Relaxed structures from a DFT study of a neutral Ge atom on Si's site in clean Si(001)-2×1, with its top layer of As

They can include metastable forms and reference structures, such as a clean host or a free molecule. Learned potentials proposed many of the starting structures, and made any amorphous part.

A slab (As16GeH32Si207), relaxed in r2SCAN+rVV10 with the first 64 atoms held:
256
Lattice="15.3748 0 0 0 15.3748 0 0 0 32.5" pbc="T T F"
H 1.133 1.922 6
H 2.711 1.922 6
H 4.977 1.922 6
H 6.554 1.922 6
H 8.82 1.922 6
H 10.398 1.922 6
H 12.664 1.922 6
H 14.242 1.922 6
H 1.133 5.766 6
H 2.711 5.766 6
H 4.977 5.766 6
H 6.554 5.766 6
H 8.82 5.766 6
H 10.398 5.766 6
H 12.664 5.766 6
H 14.242 5.766 6
H 1.133 9.609 6
H 2.711 9.609 6
H 4.977 9.609 6
H 6.554 9.609 6
H 8.82 9.609 6
H 10.398 9.609 6
H 12.664 9.609 6
H 14.242 9.609 6
H 1.133 13.453 6
H 2.711 13.453 6
H 4.977 13.453 6
H 6.554 13.453 6
H 8.82 13.453 6
H 10.398 13.453 6
H 12.664 13.453 6
H 14.242 13.453 6
Si 0 1.922 6.968
Si 3.844 1.922 6.968
Si 7.687 1.922 6.968
Si 11.531 1.922 6.968
Si 0 5.766 6.968
Si 3.844 5.766 6.968
Si 7.687 5.766 6.968
Si 11.531 5.766 6.968
Si 0 9.609 6.968
Si 3.844 9.609 6.968
Si 7.687 9.609 6.968
Si 11.531 9.609 6.968
Si 0 13.453 6.968
Si 3.844 13.453 6.968
Si 7.687 13.453 6.968
Si 11.531 13.453 6.968
Si 0 0 8.327
Si 3.844 0 8.327
Si 7.687 0 8.327
Si 11.531 0 8.327
Si 0 3.844 8.327
Si 3.844 3.844 8.327
Si 7.687 3.844 8.327
Si 11.531 3.844 8.327
Si 0 7.687 8.327
Si 3.844 7.687 8.327
Si 7.687 7.687 8.327
Si 11.531 7.687 8.327
Si 0 11.531 8.327
Si 3.844 11.531 8.327
Si 7.687 11.531 8.327
Si 11.531 11.531 8.327
Si 1.922 0 9.68
Si 5.766 0 9.688
Si 9.609 0 9.68
Si 13.453 0 9.688
Si 1.922 3.844 9.68
Si 5.766 3.844 9.689
Si 9.609 3.844 9.68
Si 13.453 3.844 9.688
Si 1.922 7.687 9.68
Si 5.766 7.687 9.688
Si 9.609 7.687 9.68
Si 13.453 7.687 9.688
Si 1.922 11.531 9.68
Si 5.766 11.531 9.688
Si 9.609 11.531 9.68
Si 13.453 11.531 9.688
Si 1.922 1.922 11.035
Si 9.609 1.922 11.035
Si 13.453 1.921 11.049
Si 1.922 5.766 11.035
Si 9.609 5.766 11.035
Si 1.922 9.609 11.035
Si 9.609 9.609 11.035
Si 1.922 13.453 11.035
Si 9.609 13.453 11.035
Si 13.453 13.454 11.049
Si 5.766 1.922 11.05
Si 5.766 5.766 11.05
Si 13.453 5.765 11.05
Si 5.766 9.609 11.05
Si 13.453 9.609 11.05
Si 5.766 13.453 11.05
Si 0.009 1.921 12.401
Si 3.835 1.922 12.402
Si 7.696 1.921 12.402
Si 11.522 1.921 12.401
Si 0.009 5.765 12.401
Si 3.835 5.765 12.401
Si 7.697 5.766 12.402
Si 11.522 5.765 12.401
Si 0.009 9.609 12.401
Si 3.835 9.609 12.402
Si 7.696 9.609 12.402
Si 11.522 9.609 12.401
Si 0.009 13.454 12.401
Si 3.835 13.453 12.402
Si 7.696 13.453 12.402
Si 11.522 13.454 12.401
Si 0.013 0 13.761
Si 3.829 0 13.761
Si 7.701 0 13.761
Si 11.516 0 13.761
Si 0.014 3.842 13.759
Si 3.831 3.844 13.761
Si 7.702 3.843 13.76
Si 11.519 3.843 13.759
Si 0.013 7.687 13.761
Si 3.829 7.687 13.76
Si 7.701 7.687 13.761
Si 11.517 7.687 13.76
Si 0.014 11.532 13.759
Si 3.83 11.531 13.761
Si 7.702 11.531 13.76
Si 11.519 11.532 13.759
Si 5.764 0 15.091
Si 13.452 0 15.091
Si 1.921 3.842 15.147
Si 5.767 3.844 15.09
Si 9.612 3.842 15.147
Si 13.454 3.843 15.09
Si 1.921 7.687 15.149
Si 5.764 7.687 15.09
Si 9.609 7.687 15.149
Si 13.452 7.687 15.091
Si 1.921 11.533 15.147
Si 5.767 11.531 15.091
Si 9.612 11.533 15.147
Si 13.454 11.531 15.09
Si 1.921 0 15.15
Si 9.608 0 15.15
Si 5.766 1.922 16.438
Si 13.453 1.922 16.438
Si 5.766 5.766 16.437
Si 13.453 5.765 16.437
Si 5.766 9.609 16.437
Si 13.453 9.61 16.437
Si 5.766 13.453 16.439
Si 13.453 13.453 16.438
Si 1.923 1.922 16.521
Si 9.609 1.922 16.521
Si 1.919 5.763 16.517
Si 9.612 5.763 16.517
Si 1.919 9.612 16.517
Si 9.612 9.612 16.517
Si 1.922 13.453 16.522
Si 9.609 13.453 16.521
Si 3.888 1.922 17.84
Si 7.643 1.922 17.839
Si 11.575 1.922 17.838
Si 15.331 1.922 17.838
Si 3.884 5.761 17.833
Si 7.647 5.762 17.833
Si 11.575 5.765 17.838
Si 15.331 5.765 17.838
Si 3.884 9.614 17.833
Si 7.647 9.613 17.833
Si 11.575 9.61 17.838
Si 15.331 9.609 17.838
Si 3.888 13.452 17.84
Si 7.643 13.453 17.84
Si 11.575 13.452 17.838
Si 15.331 13.453 17.838
Si 3.91 0 19.199
Si 7.625 0 19.199
Si 11.596 0 19.197
Si 15.313 0 19.197
Si 3.906 3.844 19.201
Si 7.622 3.844 19.2
Si 11.593 3.844 19.198
Si 15.31 3.844 19.197
Si 3.883 7.687 19.178
Si 7.652 7.687 19.179
Si 11.6 7.687 19.197
Si 15.31 7.688 19.198
Si 3.906 11.531 19.201
Si 7.622 11.531 19.2
Si 11.593 11.531 19.198
Si 15.309 11.531 19.197
Si 1.924 0 20.426
Si 9.612 0 20.426
Si 1.919 3.843 20.427
Si 9.607 3.843 20.427
Si 1.917 7.687 20.427
Si 9.619 7.687 20.427
Si 1.919 11.531 20.427
Si 9.607 11.531 20.427
Si 5.767 0 20.686
Si 13.455 0 20.681
Si 5.764 3.838 20.687
Si 13.452 3.844 20.682
Ge 5.767 7.687 20.688
Si 13.455 7.687 20.682
Si 5.764 11.537 20.687
Si 13.451 11.531 20.682
Si 1.922 1.921 21.731
Si 9.609 1.921 21.731
Si 1.924 5.765 21.732
Si 9.607 5.765 21.732
Si 1.924 9.61 21.732
Si 9.607 9.61 21.732
Si 1.922 13.453 21.73
Si 9.61 13.453 21.73
Si 5.765 1.918 22.097
Si 13.453 1.921 22.091
Si 5.766 5.738 22.12
Si 13.454 5.766 22.092
Si 5.765 9.637 22.12
Si 13.453 9.609 22.092
Si 5.766 13.456 22.097
Si 13.453 13.453 22.091
Si 0.173 1.921 23.254
Si 3.666 1.921 23.258
Si 7.865 1.921 23.257
Si 11.357 1.921 23.254
Si 0.176 5.765 23.254
Si 3.665 5.759 23.265
Si 7.867 5.76 23.266
Si 11.357 5.765 23.253
Si 0.175 9.61 23.254
Si 3.664 9.615 23.266
Si 7.867 9.615 23.265
Si 11.356 9.609 23.254
Si 0.174 13.454 23.254
Si 3.667 13.453 23.257
Si 7.865 13.454 23.258
Si 11.358 13.453 23.253
As 0.643 0 24.682
As 3.192 0 24.682
As 8.337 0 24.684
As 10.886 0 24.68
As 0.64 3.842 24.682
As 3.188 3.839 24.689
As 8.346 3.839 24.688
As 10.894 3.843 24.682
As 0.644 7.687 24.682
As 3.193 7.687 24.686
As 8.336 7.687 24.688
As 10.886 7.687 24.68
As 0.64 11.533 24.681
As 3.188 11.536 24.69
As 8.346 11.536 24.688
As 10.894 11.533 24.682

A slab (As16GeH32Si207), relaxed in r2SCAN+rVV10 with the first 64 atoms held:
256
Lattice="15.3748 0 0 0 15.3748 0 0 0 32.5" pbc="T T F"
H 1.133 1.922 6
H 2.711 1.922 6
H 4.977 1.922 6
H 6.554 1.922 6
H 8.82 1.922 6
H 10.398 1.922 6
H 12.664 1.922 6
H 14.242 1.922 6
H 1.133 5.766 6
H 2.711 5.766 6
H 4.977 5.766 6
H 6.554 5.766 6
H 8.82 5.766 6
H 10.398 5.766 6
H 12.664 5.766 6
H 14.242 5.766 6
H 1.133 9.609 6
H 2.711 9.609 6
H 4.977 9.609 6
H 6.554 9.609 6
H 8.82 9.609 6
H 10.398 9.609 6
H 12.664 9.609 6
H 14.242 9.609 6
H 1.133 13.453 6
H 2.711 13.453 6
H 4.977 13.453 6
H 6.554 13.453 6
H 8.82 13.453 6
H 10.398 13.453 6
H 12.664 13.453 6
H 14.242 13.453 6
Si 0 1.922 6.968
Si 3.844 1.922 6.968
Si 7.687 1.922 6.968
Si 11.531 1.922 6.968
Si 0 5.766 6.968
Si 3.844 5.766 6.968
Si 7.687 5.766 6.968
Si 11.531 5.766 6.968
Si 0 9.609 6.968
Si 3.844 9.609 6.968
Si 7.687 9.609 6.968
Si 11.531 9.609 6.968
Si 0 13.453 6.968
Si 3.844 13.453 6.968
Si 7.687 13.453 6.968
Si 11.531 13.453 6.968
Si 0 0 8.327
Si 3.844 0 8.327
Si 7.687 0 8.327
Si 11.531 0 8.327
Si 0 3.844 8.327
Si 3.844 3.844 8.327
Si 7.687 3.844 8.327
Si 11.531 3.844 8.327
Si 0 7.687 8.327
Si 3.844 7.687 8.327
Si 7.687 7.687 8.327
Si 11.531 7.687 8.327
Si 0 11.531 8.327
Si 3.844 11.531 8.327
Si 7.687 11.531 8.327
Si 11.531 11.531 8.327
Si 1.922 0 9.679
Si 5.766 0 9.688
Si 9.609 0 9.68
Si 13.453 0 9.689
Si 1.922 3.844 9.68
Si 5.766 3.844 9.689
Si 9.609 3.844 9.68
Si 13.453 3.844 9.689
Si 1.922 7.687 9.68
Si 5.766 7.687 9.689
Si 9.609 7.687 9.68
Si 13.453 7.687 9.689
Si 1.922 11.531 9.68
Si 5.766 11.531 9.689
Si 9.609 11.531 9.68
Si 13.453 11.531 9.689
Si 1.922 1.921 11.034
Si 9.609 1.922 11.035
Si 1.922 5.766 11.035
Si 9.609 5.766 11.035
Si 1.922 9.609 11.035
Si 9.609 9.609 11.035
Si 1.922 13.454 11.034
Si 9.609 13.453 11.035
Si 5.766 1.922 11.05
Si 13.453 1.922 11.051
Si 5.766 5.766 11.051
Si 13.453 5.765 11.05
Si 5.766 9.609 11.05
Si 13.453 9.609 11.05
Si 5.766 13.453 11.051
Si 13.453 13.453 11.051
Si 0.01 1.921 12.4
Si 3.834 1.921 12.4
Si 7.697 1.922 12.402
Si 11.522 1.922 12.402
Si 0.009 5.765 12.401
Si 3.834 5.765 12.401
Si 7.697 5.766 12.402
Si 11.522 5.765 12.402
Si 0.009 9.609 12.401
Si 3.834 9.609 12.401
Si 7.696 9.609 12.402
Si 11.522 9.609 12.402
Si 0.01 13.454 12.4
Si 3.834 13.454 12.4
Si 7.697 13.453 12.402
Si 11.522 13.453 12.402
Si 0.013 0 13.761
Si 3.829 0 13.761
Si 7.701 0 13.761
Si 11.516 0 13.761
Si 0.016 3.842 13.759
Si 3.829 3.843 13.759
Si 7.703 3.844 13.761
Si 11.518 3.844 13.761
Si 0.014 7.687 13.761
Si 3.828 7.687 13.76
Si 7.701 7.687 13.761
Si 11.516 7.687 13.761
Si 0.016 11.532 13.759
Si 3.829 11.532 13.759
Si 7.703 11.531 13.761
Si 11.517 11.531 13.761
Si 1.921 0 15.15
Si 5.764 0 15.091
Si 13.452 0 15.091
Si 1.923 3.843 15.149
Si 5.765 3.842 15.087
Si 13.456 3.841 15.087
Si 1.921 7.687 15.15
Si 5.764 7.687 15.09
Si 9.609 7.687 15.149
Si 13.452 7.687 15.09
Si 1.923 11.531 15.149
Si 5.765 11.533 15.087
Si 13.456 11.533 15.087
Si 9.609 0 15.15
Si 9.61 3.844 15.151
Si 9.61 11.53 15.151
Si 5.766 1.922 16.437
Si 13.453 1.922 16.437
Si 5.763 5.762 16.433
Si 13.456 5.762 16.433
Si 5.763 9.612 16.433
Si 13.456 9.612 16.433
Si 5.766 13.453 16.438
Si 13.453 13.453 16.438
Si 1.922 1.922 16.521
Si 9.609 1.922 16.522
Si 1.922 5.765 16.521
Si 9.609 5.767 16.522
Si 1.922 9.61 16.521
Si 9.609 9.608 16.522
Si 1.922 13.453 16.521
Si 9.609 13.453 16.522
Si 3.888 1.922 17.838
Si 7.643 1.922 17.839
Si 11.575 1.922 17.839
Si 15.331 1.922 17.838
Si 3.888 5.765 17.838
Si 7.638 5.763 17.834
Si 11.58 5.762 17.834
Si 15.331 5.765 17.838
Si 3.888 9.61 17.838
Si 7.639 9.612 17.834
Si 11.58 9.613 17.834
Si 15.331 9.61 17.838
Si 3.888 13.453 17.838
Si 7.643 13.453 17.839
Si 11.575 13.452 17.839
Si 15.33 13.453 17.838
Si 3.909 0 19.197
Si 7.626 0 19.199
Si 11.597 0 19.198
Si 15.313 0 19.198
Si 3.906 3.843 19.198
Si 7.621 3.844 19.198
Si 11.593 3.844 19.2
Si 15.309 3.843 19.197
Si 3.907 7.687 19.197
Si 7.597 7.688 19.181
Si 11.626 7.687 19.18
Si 15.315 7.687 19.197
Si 3.906 11.531 19.198
Si 7.621 11.531 19.199
Si 11.593 11.531 19.2
Si 15.309 11.531 19.197
Si 1.924 0 20.425
Si 9.612 0 20.426
Si 1.919 3.843 20.426
Si 9.607 3.836 20.427
Si 1.924 7.687 20.425
Ge 9.612 7.687 20.424
Si 1.919 11.531 20.426
Si 9.606 11.538 20.428
Si 5.767 0 20.683
Si 13.455 0 20.683
Si 5.764 3.843 20.684
Si 13.452 3.843 20.684
Si 5.761 7.687 20.685
Si 13.461 7.687 20.685
Si 5.764 11.532 20.684
Si 13.452 11.532 20.684
Si 1.922 1.922 21.73
Si 9.609 1.918 21.732
Si 1.922 5.766 21.728
Si 1.922 9.609 21.729
Si 1.922 13.453 21.729
Si 9.609 13.457 21.732
Si 9.609 5.74 21.75
Si 9.609 9.634 21.75
Si 5.766 1.921 22.094
Si 13.452 1.921 22.094
Si 5.766 5.764 22.095
Si 13.454 5.764 22.094
Si 5.765 9.61 22.095
Si 13.453 9.61 22.095
Si 5.766 13.453 22.094
Si 13.453 13.453 22.094
Si 0.175 1.921 23.254
Si 3.668 1.922 23.255
Si 7.862 1.921 23.257
Si 11.356 1.922 23.257
Si 0.177 5.766 23.254
Si 3.668 5.765 23.254
Si 7.859 5.761 23.265
Si 11.36 5.759 23.264
Si 0.176 9.609 23.254
Si 3.667 9.609 23.254
Si 7.859 9.614 23.265
Si 11.359 9.615 23.265
Si 0.176 13.453 23.255
Si 3.668 13.453 23.254
Si 7.863 13.454 23.258
Si 11.356 13.453 23.256
As 0.646 0 24.682
As 3.195 0 24.68
As 8.334 0 24.684
As 10.883 0 24.682
As 0.648 3.844 24.68
As 3.197 3.844 24.681
As 8.335 3.838 24.691
As 10.887 3.838 24.692
As 0.646 7.687 24.681
As 3.195 7.687 24.679
As 8.334 7.687 24.684
As 10.883 7.687 24.682
As 0.649 11.531 24.68
As 3.198 11.532 24.682
As 8.335 11.538 24.691
As 10.887 11.538 24.691

A slab (As16GeH32Si207), relaxed in r2SCAN+rVV10 with the first 64 atoms held:
256
Lattice="15.3748 0 0 0 15.3748 0 0 0 32.5" pbc="T T F"
H 1.133 1.922 6
H 2.711 1.922 6
H 4.977 1.922 6
H 6.554 1.922 6
H 8.82 1.922 6
H 10.398 1.922 6
H 12.664 1.922 6
H 14.242 1.922 6
H 1.133 5.766 6
H 2.711 5.766 6
H 4.977 5.766 6
H 6.554 5.766 6
H 8.82 5.766 6
H 10.398 5.766 6
H 12.664 5.766 6
H 14.242 5.766 6
H 1.133 9.609 6
H 2.711 9.609 6
H 4.977 9.609 6
H 6.554 9.609 6
H 8.82 9.609 6
H 10.398 9.609 6
H 12.664 9.609 6
H 14.242 9.609 6
H 1.133 13.453 6
H 2.711 13.453 6
H 4.977 13.453 6
H 6.554 13.453 6
H 8.82 13.453 6
H 10.398 13.453 6
H 12.664 13.453 6
H 14.242 13.453 6
Si 0 1.922 6.968
Si 3.844 1.922 6.968
Si 7.687 1.922 6.968
Si 11.531 1.922 6.968
Si 0 5.766 6.968
Si 3.844 5.766 6.968
Si 7.687 5.766 6.968
Si 11.531 5.766 6.968
Si 0 9.609 6.968
Si 3.844 9.609 6.968
Si 7.687 9.609 6.968
Si 11.531 9.609 6.968
Si 0 13.453 6.968
Si 3.844 13.453 6.968
Si 7.687 13.453 6.968
Si 11.531 13.453 6.968
Si 0 0 8.327
Si 3.844 0 8.327
Si 7.687 0 8.327
Si 11.531 0 8.327
Si 0 3.844 8.327
Si 3.844 3.844 8.327
Si 7.687 3.844 8.327
Si 11.531 3.844 8.327
Si 0 7.687 8.327
Si 3.844 7.687 8.327
Si 7.687 7.687 8.327
Si 11.531 7.687 8.327
Si 0 11.531 8.327
Si 3.844 11.531 8.327
Si 7.687 11.531 8.327
Si 11.531 11.531 8.327
Si 1.922 -0.001 9.68
Si 5.766 0 9.689
Si 9.609 0 9.68
Si 13.453 -0.001 9.688
Si 1.922 3.844 9.68
Si 5.766 3.844 9.689
Si 9.609 3.844 9.68
Si 13.453 3.844 9.688
Si 1.922 7.688 9.68
Si 5.766 7.688 9.689
Si 9.609 7.688 9.68
Si 13.453 7.687 9.688
Si 1.921 11.532 9.68
Si 5.766 11.531 9.689
Si 9.609 11.531 9.68
Si 13.453 11.532 9.688
Si 1.921 1.921 11.034
Si 9.609 1.922 11.035
Si 13.454 1.921 11.049
Si 1.922 5.766 11.035
Si 9.61 5.766 11.035
Si 1.921 9.61 11.034
Si 9.609 9.609 11.035
Si 13.454 9.61 11.049
Si 1.922 13.453 11.036
Si 9.609 13.453 11.036
Si 5.766 1.922 11.051
Si 5.765 5.766 11.051
Si 13.453 5.766 11.05
Si 5.766 9.609 11.051
Si 5.766 13.453 11.051
Si 13.453 13.453 11.051
Si 0.009 1.921 12.402
Si 3.833 1.92 12.399
Si 7.697 1.922 12.402
Si 11.524 1.92 12.399
Si 0.009 5.766 12.402
Si 3.834 5.766 12.401
Si 7.697 5.766 12.401
Si 11.523 5.766 12.401
Si 0.009 9.61 12.402
Si 3.833 9.612 12.399
Si 7.696 9.609 12.402
Si 11.524 9.611 12.399
Si 0.009 13.453 12.402
Si 3.835 13.453 12.402
Si 7.697 13.453 12.402
Si 11.522 13.453 12.402
Si 0.013 0 13.762
Si 3.829 0 13.761
Si 7.701 0 13.762
Si 11.516 0 13.761
Si 0.015 3.843 13.761
Si 3.827 3.841 13.757
Si 7.703 3.844 13.761
Si 11.521 3.841 13.757
Si 0.014 7.688 13.761
Si 3.826 7.69 13.757
Si 7.701 7.687 13.762
Si 11.519 7.69 13.757
Si 0.015 11.531 13.761
Si 3.83 11.531 13.762
Si 7.702 11.531 13.762
Si 11.518 11.531 13.762
Si 5.764 0 15.092
Si 13.452 0 15.091
Si 1.923 3.843 15.15
Si 5.762 3.84 15.085
Si 9.615 3.84 15.145
Si 13.455 3.843 15.091
Si 5.76 7.691 15.085
Si 9.613 7.691 15.145
Si 13.452 7.688 15.091
Si 5.767 11.531 15.092
Si 13.454 11.531 15.091
Si 1.921 0 15.15
Si 9.609 0 15.151
Si 1.921 7.688 15.15
Si 1.923 11.531 15.15
Si 9.61 11.531 15.151
Si 5.765 1.922 16.439
Si 13.453 1.922 16.438
Si 5.737 5.765 16.418
Si 13.457 5.765 16.438
Si 5.765 9.609 16.439
Si 13.453 9.61 16.438
Si 5.766 13.453 16.439
Si 13.453 13.453 16.439
Si 1.922 1.922 16.522
Si 9.61 1.922 16.523
Si 1.918 5.765 16.522
Si 9.636 5.766 16.503
Si 1.922 9.609 16.522
Si 9.61 9.609 16.523
Si 1.922 13.453 16.523
Si 9.609 13.453 16.522
Si 3.888 1.921 17.84
Si 7.643 1.915 17.84
Si 11.576 1.921 17.839
Si 15.331 1.922 17.839
Si 3.881 5.765 17.84
Ge 7.642 5.766 17.839
Si 11.582 5.765 17.839
Si 15.331 5.766 17.84
Si 3.888 9.61 17.84
Si 7.643 9.616 17.84
Si 11.576 9.61 17.839
Si 15.331 9.609 17.839
Si 3.888 13.453 17.84
Si 7.643 13.453 17.84
Si 11.575 13.453 17.84
Si 15.331 13.453 17.84
Si 3.909 0 19.199
Si 11.597 0 19.199
Si 15.313 0 19.199
Si 3.907 3.843 19.2
Si 7.623 3.817 19.219
Si 11.593 3.843 19.199
Si 15.31 3.843 19.199
Si 3.91 7.688 19.199
Si 7.626 7.715 19.22
Si 11.597 7.688 19.198
Si 15.313 7.688 19.199
Si 3.906 11.531 19.201
Si 7.622 11.535 19.2
Si 11.593 11.531 19.2
Si 15.309 11.531 19.199
Si 7.626 15.371 19.201
Si 1.924 0 20.427
Si 9.612 -0.001 20.428
Si 1.92 3.843 20.428
Si 9.611 3.839 20.434
Si 1.925 7.688 20.427
Si 9.616 7.692 20.433
Si 1.919 11.531 20.428
Si 9.607 11.532 20.429
Si 5.767 -0.001 20.686
Si 13.455 0 20.684
Si 5.761 3.839 20.692
Si 13.452 3.843 20.684
Si 5.764 7.692 20.692
Si 13.455 7.688 20.684
Si 5.764 11.532 20.686
Si 13.451 11.531 20.684
Si 1.923 1.921 21.732
Si 9.613 1.918 21.737
Si 1.923 5.766 21.73
Si 9.609 5.766 21.731
Si 1.922 9.609 21.732
Si 9.613 9.612 21.737
Si 1.922 13.453 21.731
Si 9.61 13.453 21.733
Si 5.763 1.918 22.101
Si 13.453 1.921 22.095
Si 5.767 5.766 22.097
Si 13.454 5.766 22.094
Si 5.763 9.612 22.102
Si 13.453 9.609 22.095
Si 5.765 13.453 22.097
Si 13.453 13.453 22.095
Si 0.175 1.921 23.255
Si 3.666 1.919 23.261
Si 7.863 1.92 23.258
Si 11.358 1.919 23.261
Si 0.176 5.766 23.255
Si 3.668 5.765 23.256
Si 7.864 5.766 23.258
Si 11.356 5.766 23.255
Si 0.175 9.609 23.256
Si 3.666 9.611 23.26
Si 7.864 9.61 23.259
Si 11.358 9.611 23.261
Si 0.175 13.453 23.256
Si 3.667 13.453 23.257
Si 7.864 13.454 23.258
Si 11.357 13.452 23.257
As 0.643 0 24.684
As 8.335 -0.001 24.686
As 0.647 3.844 24.681
As 3.196 3.844 24.684
As 8.338 3.844 24.683
As 10.887 3.844 24.684
As 0.645 7.687 24.683
As 3.194 7.687 24.683
As 8.335 7.688 24.685
As 10.885 7.687 24.682
As 0.645 11.531 24.682
As 3.194 11.533 24.686
As 8.338 11.532 24.684
As 10.887 11.533 24.687
As 3.191 15.373 24.685
As 10.884 15.372 24.686
